Relaxed structures from a DFT study of the 180° domain wall on (10-10) in wurtzite Zn0.750Mg0.250O

They can include metastable forms and reference structures, such as a clean host or a free molecule. Learned potentials proposed many of the starting structures, and made any amorphous part.

The alloy with the wall at one place (27 Mg, 108 O and 81 Zn atoms), relaxed in r2SCAN+rVV10:
216
Lattice="10.3401 0 0.001 0 9.7039 0.0015 0.005 1.6201 25.3364" pbc="T T T"
O 2.933 2.332 0.982
Zn 4.958 2.318 0.997
O 8.072 2.329 0.983
Zn 10.102 2.35 1.009
O 2.888 5.563 0.982
Zn 4.929 5.579 0.987
O 8.127 5.56 0.976
Mg 10.12 5.567 0.986
O 2.906 8.805 0.993
Zn 4.938 8.809 0.997
O 8.101 8.81 0.971
Zn 10.128 8.798 1.008
O 0.347 0.726 1.915
Zn 2.333 0.723 1.903
O 5.551 0.709 1.916
Mg 7.515 0.709 1.899
Mg 2.346 3.937 1.901
O 0.385 3.958 1.901
O 5.508 3.958 1.915
Zn 7.494 3.957 1.891
O 0.354 7.179 1.914
Zn 2.335 7.189 1.92
O 5.527 7.187 1.902
Zn 7.505 7.18 1.855
O 2.927 0.719 3.783
Zn 4.9 0.727 3.781
O 8.097 0.725 3.769
Zn 10.066 0.709 3.792
Zn 4.909 3.944 3.806
O 2.936 3.951 3.771
O 8.105 3.95 3.769
Zn 10.078 3.959 3.762
O 2.964 7.196 3.786
Mg 4.929 7.178 3.766
O 8.085 7.194 3.754
Zn 10.059 7.199 3.777
O 0.341 2.34 4.708
Zn 2.324 2.343 4.713
O 5.547 2.331 4.716
Mg 7.517 2.338 4.71
O 0.355 5.577 4.696
Zn 2.335 5.575 4.698
O 5.524 5.573 4.711
Zn 7.503 5.571 4.7
O 0.365 8.802 4.707
Mg 2.327 8.802 4.707
O 5.496 8.796 4.708
Zn 7.479 8.812 4.694
O 2.935 2.333 6.583
Zn 4.914 2.329 6.588
O 8.094 2.344 6.577
Zn 10.07 2.338 6.579
O 2.937 5.572 6.575
Zn 4.915 5.559 6.587
O 8.113 5.571 6.569
Zn 10.09 5.587 6.564
O 2.955 8.814 6.563
Mg 4.923 8.821 6.581
O 8.084 8.815 6.57
Zn 10.063 8.799 6.562
O 0.324 0.714 7.52
Zn 2.303 0.707 7.507
O 5.542 0.714 7.52
Mg 7.509 0.731 7.512
O 0.34 3.961 7.512
Zn 2.317 3.956 7.504
O 5.551 3.95 7.513
Mg 7.52 3.963 7.509
O 0.353 7.197 7.512
Zn 2.33 7.204 7.497
O 5.516 7.194 7.505
Zn 7.493 7.183 7.501
O 2.94 0.723 9.374
Mg 4.911 0.73 9.37
O 8.117 0.726 9.374
Mg 10.087 0.727 9.399
O 2.947 3.96 9.368
Zn 4.923 3.96 9.379
O 8.111 3.963 9.374
Zn 10.089 3.961 9.4
O 2.932 7.194 9.374
Zn 4.917 7.193 9.377
O 8.129 7.193 9.368
Mg 10.097 7.189 9.38
O 0.361 2.338 10.308
O 5.52 2.336 10.31
Zn 7.496 2.349 10.312
Zn 2.333 2.351 10.305
O 0.363 5.583 10.305
Zn 2.334 5.569 10.306
O 5.526 5.578 10.314
Zn 7.498 5.582 10.303
O 0.345 8.808 10.304
Zn 2.317 8.809 10.319
O 5.508 8.82 10.309
Zn 7.482 8.804 10.293
O 2.945 2.33 12.178
Zn 4.926 2.34 12.192
O 8.117 2.332 12.175
Zn 10.093 2.354 12.181
O 2.953 5.573 12.177
Zn 4.934 5.57 12.198
O 8.127 5.577 12.168
Zn 10.109 5.567 12.181
O 2.965 8.822 12.179
Mg 4.926 8.792 12.182
O 8.096 8.816 12.172
Zn 10.076 8.803 12.18
Zn 2.372 3.95 13.084
O 0.336 3.958 13.105
O 5.523 3.952 13.107
Zn 7.552 3.956 13.078
O 0.339 7.193 13.099
Zn 2.368 7.204 13.079
O 5.518 7.19 13.101
Zn 7.55 7.188 13.093
O 0.336 10.426 13.1
Mg 2.333 10.423 13.088
O 5.525 10.411 13.091
Mg 7.525 10.432 13.097
O 7.626 3.966 15.046
O 2.425 7.187 15.046
O 2.418 10.427 15.04
O 7.59 10.431 15.049
Mg 0.402 3.945 15.056
O 2.392 3.958 15.054
Zn 5.591 3.959 15.067
Zn 0.397 7.192 15.067
Zn 5.568 7.189 15.06
O 7.599 7.188 15.057
Zn 0.386 10.422 15.078
Zn 5.559 10.429 15.062
Mg 3.02 5.567 15.939
Zn 3.004 2.338 15.955
O 4.984 2.345 15.979
Zn 8.173 2.331 15.974
O 10.154 2.339 15.983
O 4.985 5.57 15.982
Mg 8.196 5.581 15.972
O 10.16 5.563 15.975
Zn 2.998 8.817 15.962
O 4.983 8.81 15.983
Zn 8.162 8.819 15.969
O 10.147 8.804 15.985
O 2.403 2.344 17.839
Zn 0.466 5.591 17.838
O 2.446 5.597 17.822
Mg 5.609 5.57 17.842
O 7.571 5.591 17.829
O 2.409 8.803 17.846
Zn 0.428 2.338 17.852
Zn 5.595 2.345 17.856
O 7.573 2.355 17.85
Zn 0.438 8.806 17.85
Zn 5.608 8.815 17.857
O 7.581 8.806 17.853
Zn 3.017 3.967 18.759
O 5 3.968 18.781
Zn 8.191 3.982 18.776
O 10.171 3.971 18.771
Mg 3.029 7.203 18.785
O 4.996 7.183 18.776
Mg 8.193 7.189 18.77
O 10.162 7.189 18.79
Zn 3.006 10.427 18.768
O 4.987 10.43 18.784
Zn 8.179 10.434 18.768
O 10.157 10.426 18.78
Mg 5.596 3.949 20.644
Zn 0.444 3.97 20.641
O 2.424 3.959 20.639
O 7.564 3.96 20.645
O 2.389 7.195 20.633
Zn 5.616 7.194 20.649
O 7.599 7.192 20.639
Zn 0.433 10.422 20.649
O 2.409 10.428 20.645
O 7.573 10.434 20.643
Mg 0.426 7.192 20.654
Zn 5.595 10.436 20.662
Mg 3.003 2.34 21.573
Zn 8.205 2.345 21.566
O 10.18 2.348 21.578
O 4.968 2.35 21.577
Zn 3.033 5.593 21.558
O 5.007 5.569 21.578
Zn 8.193 5.571 21.59
O 10.166 5.578 21.579
Zn 3.019 8.798 21.568
O 4.997 8.808 21.584
Zn 8.182 8.818 21.576
O 10.154 8.807 21.572
O 2.408 2.337 23.437
Zn 5.601 2.324 23.446
O 7.581 2.343 23.439
O 2.422 5.566 23.441
O 7.545 5.572 23.448
Zn 0.421 8.804 23.439
O 2.399 8.821 23.436
O 7.568 8.813 23.448
Zn 0.435 2.363 23.465
Zn 0.44 5.565 23.451
Mg 5.583 5.597 23.451
Zn 5.588 8.823 23.473
Zn 8.162 7.184 24.337
Zn 8.175 10.43 24.345
Zn 3.002 3.939 24.358
O 5.045 3.964 24.368
Mg 8.15 3.965 24.365
O 10.143 3.966 24.37
Zn 2.966 7.207 24.353
O 4.995 7.199 24.369
O 10.193 7.187 24.366
Mg 2.96 10.43 24.378
O 4.959 10.434 24.366
O 10.214 10.43 24.376

The alloy with the wall at one place (27 Mg, 108 O and 81 Zn atoms), relaxed in r2SCAN+rVV10:
216
Lattice="10.3401 0 -0.0001 0 9.7039 0.0015 0.0023 1.6202 25.3347" pbc="T T T"
O 2.906 2.33 0.981
Zn 4.937 2.331 0.984
O 8.082 2.333 0.97
Zn 10.11 2.335 0.993
O 2.913 5.575 0.97
Zn 4.943 5.571 0.987
O 8.086 5.572 0.964
Zn 10.119 5.568 1.002
O 2.878 8.813 0.97
Zn 4.913 8.806 0.99
O 8.116 8.809 0.979
Mg 10.107 8.795 0.98
O 0.347 0.709 1.9
Mg 2.31 0.723 1.896
O 5.524 0.713 1.903
Mg 7.489 0.712 1.865
O 0.357 3.95 1.908
Zn 2.342 3.963 1.889
O 5.523 3.952 1.905
Zn 7.509 3.962 1.886
O 0.352 7.188 1.905
Zn 2.331 7.178 1.899
O 5.521 7.191 1.9
Zn 7.502 7.189 1.875
O 8.064 0.741 3.747
O 2.938 0.738 3.752
Mg 4.899 0.716 3.76
Zn 10.042 0.733 3.767
O 2.926 3.948 3.772
O 8.096 3.95 3.769
Zn 4.898 3.957 3.779
Zn 10.069 3.953 3.776
O 2.932 7.201 3.776
Zn 4.909 7.194 3.777
O 8.106 7.195 3.758
Zn 10.082 7.187 3.776
O 0.344 2.336 4.714
Mg 2.312 2.334 4.692
O 5.512 2.326 4.697
Mg 7.48 2.348 4.707
O 0.35 5.571 4.705
Zn 2.33 5.572 4.696
O 5.518 5.574 4.704
Zn 7.496 5.579 4.684
O 0.336 8.818 4.702
Zn 2.318 8.835 4.7
O 5.512 8.818 4.695
Zn 7.491 8.811 4.682
O 2.908 2.333 6.56
Zn 4.89 2.334 6.568
O 8.117 2.341 6.556
Mg 10.08 2.338 6.58
O 2.927 5.579 6.573
Zn 4.903 5.565 6.577
O 8.1 5.572 6.56
Zn 10.077 5.58 6.578
O 2.957 8.805 6.564
Mg 4.926 8.81 6.556
O 8.075 8.807 6.567
Zn 10.054 8.8 6.576
O 0.344 0.717 7.493
Zn 2.318 0.706 7.5
O 5.497 0.717 7.508
Zn 7.471 0.744 7.49
O 5.515 3.947 7.502
Zn 7.487 3.949 7.487
O 0.344 3.954 7.498
Zn 2.322 3.955 7.501
O 0.361 7.194 7.5
Mg 2.325 7.203 7.486
O 5.497 7.195 7.501
Zn 7.473 7.174 7.499
O 2.948 0.715 9.374
Mg 4.913 0.727 9.383
O 8.093 0.715 9.357
Zn 10.074 0.723 9.362
Zn 4.91 3.939 9.38
O 2.932 3.953 9.373
O 8.11 3.969 9.355
Zn 10.091 3.974 9.376
O 2.923 7.193 9.353
Zn 4.903 7.215 9.389
O 8.099 7.182 9.366
Zn 10.073 7.166 9.37
O 0.301 2.34 10.286
Zn 2.331 2.334 10.27
O 5.518 2.332 10.292
Zn 7.547 2.346 10.264
O 0.381 5.575 10.293
Mg 2.379 5.578 10.296
O 5.456 5.575 10.294
Zn 7.497 5.568 10.273
O 0.288 8.802 10.3
Zn 2.328 8.799 10.274
O 5.543 8.824 10.281
Mg 7.539 8.803 10.29
Mg 0.362 2.342 12.24
O 2.357 2.323 12.242
Zn 5.584 2.338 12.249
O 7.622 2.335 12.233
O 2.435 5.575 12.248
O 7.558 5.575 12.234
O 2.402 8.812 12.236
O 7.601 8.793 12.243
Zn 0.404 5.581 12.267
Zn 5.529 5.56 12.256
Zn 0.376 8.795 12.271
Zn 5.574 8.814 12.251
Zn 2.986 3.932 13.139
Mg 2.994 10.427 13.145
O 4.97 3.938 13.17
Zn 8.17 3.971 13.154
O 10.147 3.962 13.166
Zn 3 7.201 13.156
O 4.986 7.197 13.172
Mg 8.153 7.175 13.162
O 10.118 7.181 13.176
O 4.958 10.429 13.158
Zn 8.174 10.408 13.163
O 10.158 10.427 13.176
Zn 0.433 3.954 15.032
O 2.409 3.957 15.032
Mg 5.579 3.957 15.028
O 7.544 3.966 15.025
Zn 0.43 7.21 15.038
O 2.398 7.2 15.034
O 7.573 7.191 15.033
O 2.402 10.421 15.019
Zn 5.594 10.432 15.03
O 7.565 10.424 15.035
Zn 5.598 7.166 15.052
Zn 0.428 10.415 15.053
Zn 8.171 2.353 15.949
Zn 3.001 2.327 15.966
O 4.98 2.344 15.961
O 10.149 2.341 15.964
Mg 2.991 5.582 15.953
O 4.955 5.556 15.964
Zn 8.187 5.568 15.967
O 10.17 5.576 15.969
Zn 3.015 8.817 15.965
O 4.997 8.807 15.968
Mg 8.151 8.807 15.972
O 10.122 8.809 15.975
Zn 0.418 2.341 17.836
O 2.395 2.34 17.836
Zn 5.587 2.341 17.832
O 7.566 2.34 17.825
Zn 0.438 5.585 17.845
O 2.419 5.58 17.828
Mg 5.579 5.574 17.817
O 7.545 5.588 17.828
Zn 0.424 8.806 17.839
O 2.401 8.81 17.834
Zn 5.608 8.808 17.843
O 7.585 8.812 17.841
Zn 8.177 3.968 18.736
Zn 3.01 3.955 18.777
O 4.986 3.964 18.764
O 10.155 3.964 18.77
Zn 3.031 7.199 18.773
O 5.01 7.183 18.775
Mg 8.177 7.189 18.764
O 10.144 7.192 18.783
Zn 3.015 10.428 18.766
O 4.992 10.427 18.778
Mg 8.161 10.436 18.767
O 10.131 10.429 18.766
Mg 0.401 3.956 20.64
O 2.368 3.96 20.633
Zn 5.601 3.962 20.633
O 7.585 3.963 20.628
Mg 0.433 7.201 20.64
O 2.401 7.197 20.637
Mg 5.589 7.2 20.645
O 7.56 7.197 20.627
Zn 0.414 10.431 20.637
O 2.393 10.435 20.631
O 7.564 10.432 20.631
Zn 5.589 10.434 20.661
Zn 8.172 2.335 21.572
O 10.144 2.345 21.563
Zn 3.011 2.352 21.557
O 4.981 2.353 21.576
Zn 3.028 5.563 21.552
O 4.998 5.582 21.571
Zn 8.19 5.586 21.574
O 10.164 5.583 21.559
Zn 3.017 8.825 21.564
O 4.988 8.809 21.577
Zn 8.173 8.818 21.57
O 10.15 8.807 21.559
Zn 0.402 2.334 23.437
O 2.383 2.345 23.425
O 7.554 2.344 23.441
Zn 0.431 5.573 23.434
O 2.411 5.585 23.43
Mg 5.583 5.559 23.443
O 7.545 5.591 23.436
Zn 0.416 8.825 23.431
O 2.392 8.806 23.428
O 7.565 8.803 23.442
Zn 5.573 2.34 23.461
Zn 5.586 8.811 23.46
Zn 8.144 3.975 24.338
Mg 8.176 7.191 24.348
Zn 2.954 10.428 24.337
Zn 8.141 10.425 24.344
Zn 2.957 3.958 24.351
O 4.99 3.96 24.362
O 10.172 3.962 24.357
Mg 2.981 7.202 24.354
O 4.983 7.177 24.351
O 10.174 7.194 24.358
O 4.984 10.425 24.365
O 10.175 10.428 24.363

The alloy with the wall at one place (27 Mg, 108 O and 81 Zn atoms), relaxed in r2SCAN+rVV10:
216
Lattice="10.3401 0 0 0 9.7039 0 0.0021 1.6242 25.3345" pbc="T T T"
O 2.907 2.329 0.98
Zn 4.937 2.329 0.986
O 8.082 2.331 0.972
Zn 10.11 2.333 0.994
O 2.913 5.573 0.969
Zn 4.943 5.569 0.988
O 8.086 5.57 0.967
Zn 10.119 5.566 1.005
O 2.878 8.811 0.97
Zn 4.914 8.804 0.991
O 8.116 8.808 0.981
Mg 10.107 8.793 0.982
O 0.348 0.707 1.902
Mg 2.31 0.721 1.895
O 5.523 0.71 1.905
Mg 7.488 0.711 1.867
O 0.356 3.947 1.911
Zn 2.341 3.962 1.887
O 5.524 3.951 1.904
Zn 7.509 3.959 1.888
O 0.351 7.186 1.908
Zn 2.33 7.175 1.898
O 5.521 7.189 1.901
Zn 7.502 7.187 1.877
O 8.064 0.739 3.749
O 2.938 0.736 3.752
Mg 4.9 0.714 3.765
Zn 10.042 0.732 3.769
O 2.926 3.947 3.769
O 8.097 3.947 3.772
Zn 4.898 3.955 3.78
Zn 10.07 3.951 3.781
O 2.932 7.198 3.774
Zn 4.909 7.192 3.779
O 8.106 7.194 3.761
Zn 10.082 7.185 3.781
O 0.341 2.333 4.718
Mg 2.308 2.334 4.685
O 5.514 2.327 4.694
Mg 7.479 2.345 4.707
O 0.349 5.569 4.708
Zn 2.327 5.569 4.691
O 5.519 5.572 4.703
Zn 7.493 5.577 4.678
O 0.335 8.818 4.704
Zn 2.314 8.832 4.691
O 5.511 8.814 4.698
Zn 7.487 8.81 4.68
O 2.913 2.338 6.55
Zn 4.898 2.337 6.574
O 8.122 2.334 6.558
Mg 10.082 2.33 6.592
O 2.933 5.575 6.568
Zn 4.911 5.564 6.583
O 8.105 5.572 6.557
Zn 10.084 5.576 6.59
O 2.959 8.797 6.556
Mg 4.923 8.805 6.564
O 8.084 8.811 6.568
Zn 10.066 8.807 6.587
O 0.339 0.717 7.495
Zn 2.37 0.705 7.468
O 5.474 0.716 7.486
Zn 7.504 0.739 7.485
O 0.323 3.949 7.489
O 5.502 3.948 7.494
Zn 7.529 3.949 7.472
Zn 2.361 3.954 7.484
O 0.35 7.196 7.484
Mg 2.342 7.197 7.475
O 5.478 7.193 7.499
Zn 7.513 7.176 7.481
O 2.45 0.714 9.437
Mg 5.531 0.733 9.437
O 7.529 0.714 9.448
Zn 0.372 3.952 9.445
O 2.403 3.965 9.445
O 7.58 3.956 9.435
O 2.415 7.182 9.43
O 7.588 7.196 9.442
Zn 0.414 0.712 9.454
Zn 5.551 3.961 9.462
Zn 0.389 7.202 9.456
Zn 5.56 7.178 9.466
Zn 8.165 2.327 10.329
Zn 8.173 5.57 10.347
Mg 8.162 8.819 10.349
O 4.97 2.343 10.371
O 10.144 2.328 10.363
Zn 2.991 2.354 10.363
Mg 2.983 5.578 10.36
O 4.944 5.57 10.368
O 10.157 5.577 10.376
Zn 3.006 8.78 10.36
O 4.99 8.811 10.37
O 10.126 8.813 10.368
Mg 0.403 2.342 12.229
O 2.365 2.324 12.233
Zn 5.607 2.338 12.231
O 7.585 2.332 12.225
O 2.399 5.574 12.231
Zn 5.593 5.556 12.223
O 7.565 5.573 12.224
Zn 0.429 8.793 12.238
O 2.4 8.807 12.235
Zn 5.608 8.814 12.244
O 7.58 8.795 12.224
Zn 0.427 5.582 12.262
Zn 2.998 3.94 13.147
O 4.978 3.947 13.163
Zn 8.177 3.96 13.161
O 10.151 3.952 13.164
Zn 3.013 7.19 13.165
O 4.996 7.184 13.167
Mg 8.153 7.18 13.169
O 10.121 7.192 13.171
Mg 3.002 10.426 13.157
O 4.966 10.428 13.162
Zn 8.181 10.411 13.165
O 10.166 10.426 13.162
Zn 0.432 3.952 15.029
O 2.411 3.957 15.031
Mg 5.579 3.958 15.022
O 7.545 3.964 15.025
Zn 0.428 7.212 15.029
O 2.4 7.196 15.033
Zn 5.595 7.163 15.048
O 7.573 7.191 15.035
Zn 0.423 10.412 15.043
O 2.4 10.421 15.022
Zn 5.596 10.432 15.027
O 7.571 10.421 15.032
Zn 3.003 2.326 15.967
O 4.982 2.344 15.961
O 10.151 2.338 15.963
Zn 8.173 2.352 15.951
Mg 2.991 5.58 15.958
O 4.955 5.553 15.967
Zn 8.19 5.567 15.967
O 10.172 5.577 15.967
Zn 3.017 8.816 15.966
O 4.999 8.805 15.968
Mg 8.153 8.806 15.975
O 10.124 8.808 15.975
Zn 0.419 2.339 17.835
O 2.396 2.339 17.836
Zn 5.587 2.34 17.832
O 7.567 2.337 17.826
Zn 0.437 5.584 17.844
O 2.419 5.579 17.831
Mg 5.58 5.572 17.817
O 7.548 5.586 17.828
Zn 0.425 8.805 17.838
O 2.402 8.808 17.835
Zn 5.608 8.806 17.843
O 7.586 8.811 17.843
Zn 8.178 3.966 18.737
Zn 3.011 3.954 18.779
O 4.987 3.962 18.766
O 10.156 3.962 18.77
Zn 3.033 7.197 18.774
O 5.011 7.181 18.777
Mg 8.178 7.187 18.765
O 10.145 7.191 18.783
Zn 3.016 10.427 18.766
O 4.993 10.425 18.778
Mg 8.162 10.434 18.768
O 10.132 10.427 18.767
Mg 0.401 3.955 20.641
O 2.369 3.958 20.634
Zn 5.602 3.96 20.634
O 7.586 3.961 20.628
Mg 0.434 7.199 20.64
O 2.402 7.195 20.638
Mg 5.59 7.198 20.646
O 7.561 7.195 20.629
Zn 0.415 10.429 20.638
O 2.394 10.433 20.632
O 7.565 10.43 20.632
Zn 5.59 10.433 20.662
Zn 8.172 2.334 21.573
O 10.145 2.344 21.564
Zn 3.012 2.35 21.558
O 4.982 2.351 21.577
Zn 3.029 5.561 21.553
O 4.999 5.58 21.573
Zn 8.191 5.585 21.576
O 10.165 5.582 21.56
Zn 3.018 8.823 21.565
O 4.989 8.807 21.578
Zn 8.174 8.817 21.572
O 10.15 8.805 21.561
Zn 0.402 2.332 23.438
O 2.383 2.343 23.425
O 7.555 2.342 23.442
Zn 0.431 5.572 23.435
O 2.412 5.584 23.43
Mg 5.584 5.557 23.444
O 7.546 5.589 23.438
Zn 0.416 8.823 23.433
O 2.392 8.804 23.429
O 7.566 8.801 23.444
Zn 5.574 2.338 23.462
Zn 5.587 8.81 23.461
Zn 8.144 3.973 24.34
Mg 8.177 7.189 24.35
Zn 2.955 10.426 24.337
Zn 8.142 10.424 24.346
Zn 2.958 3.956 24.351
O 4.991 3.958 24.363
O 10.172 3.96 24.359
Mg 2.982 7.201 24.353
O 4.983 7.176 24.351
O 10.174 7.192 24.361
O 4.985 10.423 24.366
O 10.175 10.426 24.365

The alloy with the wall at one place (27 Mg, 108 O and 81 Zn atoms), relaxed in r2SCAN+rVV10:
216
Lattice="10.3401 0 0 0 9.7039 0 0.0021 1.6242 25.3345" pbc="T T T"
O 2.915 2.331 0.987
Zn 4.945 2.332 0.991
O 8.091 2.335 0.977
Zn 10.119 2.336 1
O 2.922 5.576 0.977
Zn 4.952 5.572 0.994
O 8.095 5.573 0.971
Zn 10.128 5.569 1.009
O 2.887 8.814 0.976
Zn 4.923 8.807 0.996
O 8.125 8.81 0.987
Mg 10.116 8.795 0.987
O 0.356 0.709 1.907
Mg 2.319 0.724 1.902
O 5.533 0.714 1.909
Mg 7.498 0.713 1.872
O 0.366 3.951 1.915
Zn 2.351 3.964 1.895
O 5.532 3.953 1.911
Zn 7.518 3.963 1.894
O 0.361 7.188 1.913
Zn 2.34 7.179 1.906
O 5.53 7.192 1.906
Zn 7.512 7.189 1.884
O 2.947 0.738 3.758
Mg 4.909 0.716 3.766
O 8.073 0.742 3.755
Zn 10.051 0.733 3.774
O 2.935 3.949 3.778
Zn 4.907 3.957 3.785
O 8.104 3.95 3.777
Zn 10.077 3.954 3.783
O 2.941 7.201 3.781
Zn 4.918 7.194 3.783
O 8.114 7.195 3.767
Zn 10.09 7.187 3.784
O 0.353 2.336 4.72
Mg 2.322 2.334 4.698
O 5.521 2.327 4.702
Mg 7.488 2.348 4.716
O 0.358 5.571 4.714
Zn 2.338 5.572 4.701
O 5.529 5.574 4.708
Zn 7.507 5.579 4.695
O 0.345 8.818 4.71
Zn 2.328 8.835 4.706
O 5.521 8.818 4.699
Zn 7.5 8.812 4.691
O 2.916 2.333 6.566
Zn 4.898 2.334 6.574
O 8.126 2.341 6.563
Mg 10.088 2.339 6.585
O 2.936 5.58 6.577
Zn 4.912 5.565 6.578
O 8.108 5.571 6.571
Zn 10.085 5.579 6.586
O 2.966 8.805 6.569
Mg 4.935 8.81 6.56
O 8.083 8.808 6.576
Zn 10.062 8.8 6.583
O 0.349 0.719 7.503
Zn 2.326 0.705 7.509
O 5.509 0.716 7.512
Zn 7.486 0.746 7.506
O 5.524 3.948 7.506
Zn 7.5 3.946 7.505
O 0.353 3.953 7.508
Zn 2.334 3.956 7.508
O 0.37 7.195 7.509
Mg 2.335 7.204 7.495
O 5.506 7.195 7.506
Zn 7.484 7.175 7.512
O 2.951 0.712 9.376
Mg 4.917 0.723 9.379
O 8.096 0.719 9.376
Zn 10.078 0.726 9.367
O 2.937 3.964 9.379
Zn 4.913 3.952 9.377
O 8.113 3.958 9.373
Zn 10.092 3.965 9.378
O 2.927 7.185 9.363
Zn 4.906 7.206 9.385
O 8.103 7.19 9.377
Zn 10.075 7.174 9.373
O 0.341 2.338 10.316
Zn 2.314 2.335 10.28
O 5.526 2.334 10.301
Zn 7.497 2.347 10.306
O 0.38 5.574 10.313
Mg 2.344 5.579 10.311
O 5.51 5.576 10.308
Zn 7.488 5.568 10.299
O 0.332 8.806 10.311
Zn 2.312 8.797 10.297
O 5.548 8.819 10.301
Mg 7.514 8.806 10.308
O 2.926 2.333 12.16
O 8.13 2.329 12.175
Mg 10.093 2.33 12.19
Zn 4.907 2.355 12.166
O 2.942 5.581 12.174
Zn 4.92 5.578 12.194
O 8.111 5.571 12.168
Zn 10.089 5.561 12.182
O 2.942 8.795 12.166
Zn 4.919 8.779 12.17
O 8.103 8.807 12.175
Zn 10.082 8.83 12.202
O 0.339 3.946 13.098
Zn 7.529 3.949 13.07
Zn 2.371 3.955 13.081
O 5.498 3.954 13.096
O 0.3 7.191 13.111
Zn 2.343 7.192 13.089
O 5.556 7.186 13.094
Mg 7.554 7.184 13.107
O 0.391 10.434 13.093
Mg 2.387 10.414 13.095
O 5.457 10.424 13.101
Zn 7.498 10.425 13.079
O 2.445 3.962 15.045
Mg 5.561 3.958 15.046
O 7.556 3.964 15.045
O 2.406 7.198 15.049
O 2.441 10.422 15.05
O 7.575 10.424 15.041
Zn 0.407 3.955 15.057
Zn 0.383 7.209 15.077
Zn 5.575 7.169 15.065
O 7.611 7.194 15.057
Zn 0.411 10.418 15.061
Zn 5.546 10.432 15.072
Zn 8.168 2.347 15.943
Zn 3.004 2.333 15.971
O 4.984 2.349 15.981
O 10.151 2.338 15.968
Mg 2.999 5.587 15.956
O 4.96 5.563 15.972
Zn 8.186 5.567 15.967
O 10.17 5.57 15.986
Zn 3.015 8.809 15.967
O 4.999 8.796 15.982
Mg 8.16 8.816 15.968
O 10.127 8.822 15.986
Zn 0.426 2.342 17.844
O 2.4 2.344 17.846
O 7.578 2.34 17.831
O 2.429 5.582 17.834
Mg 5.588 5.576 17.826
O 7.553 5.588 17.837
O 2.41 8.81 17.845
O 7.595 8.816 17.845
Zn 5.602 2.344 17.85
Zn 0.451 5.585 17.861
Zn 0.437 8.811 17.853
Zn 5.621 8.807 17.858
Zn 8.184 3.969 18.74
Zn 3.018 3.957 18.785
O 4.994 3.967 18.773
O 10.164 3.963 18.778
Zn 3.04 7.199 18.781
O 5.019 7.184 18.785
Mg 8.185 7.191 18.766
O 10.153 7.195 18.788
Zn 3.022 10.431 18.77
O 5 10.427 18.785
Mg 8.171 10.437 18.773
O 10.139 10.431 18.775
Mg 0.409 3.957 20.649
O 2.377 3.962 20.641
Zn 5.611 3.965 20.642
O 7.594 3.964 20.634
Mg 0.441 7.203 20.647
O 2.409 7.198 20.645
O 7.571 7.2 20.632
Zn 0.424 10.434 20.646
O 2.403 10.437 20.638
O 7.572 10.433 20.637
Mg 5.6 7.201 20.654
Zn 5.598 10.436 20.669
Zn 8.18 2.337 21.579
O 10.153 2.347 21.572
Zn 3.02 2.354 21.564
O 4.99 2.355 21.582
Zn 3.037 5.565 21.56
O 5.008 5.584 21.579
Zn 8.198 5.588 21.58
O 10.173 5.585 21.565
Zn 3.026 8.826 21.571
O 4.997 8.81 21.584
Zn 8.181 8.82 21.577
O 10.158 8.809 21.566
Zn 0.41 2.335 23.445
O 2.392 2.347 23.432
O 7.563 2.346 23.448
Zn 0.44 5.575 23.441
O 2.42 5.587 23.437
O 7.554 5.592 23.443
Zn 0.425 8.827 23.438
O 2.4 8.808 23.435
O 7.574 8.804 23.449
Zn 5.582 2.342 23.468
Mg 5.593 5.561 23.451
Zn 5.595 8.813 23.467
Zn 8.153 3.977 24.345
Zn 2.963 10.429 24.343
Zn 2.965 3.96 24.358
O 4.999 3.962 24.369
O 10.181 3.964 24.365
Mg 2.99 7.204 24.361
O 4.991 7.179 24.358
Mg 8.185 7.192 24.355
O 10.182 7.196 24.365
O 4.993 10.427 24.371
Zn 8.149 10.427 24.352
O 10.184 10.429 24.37
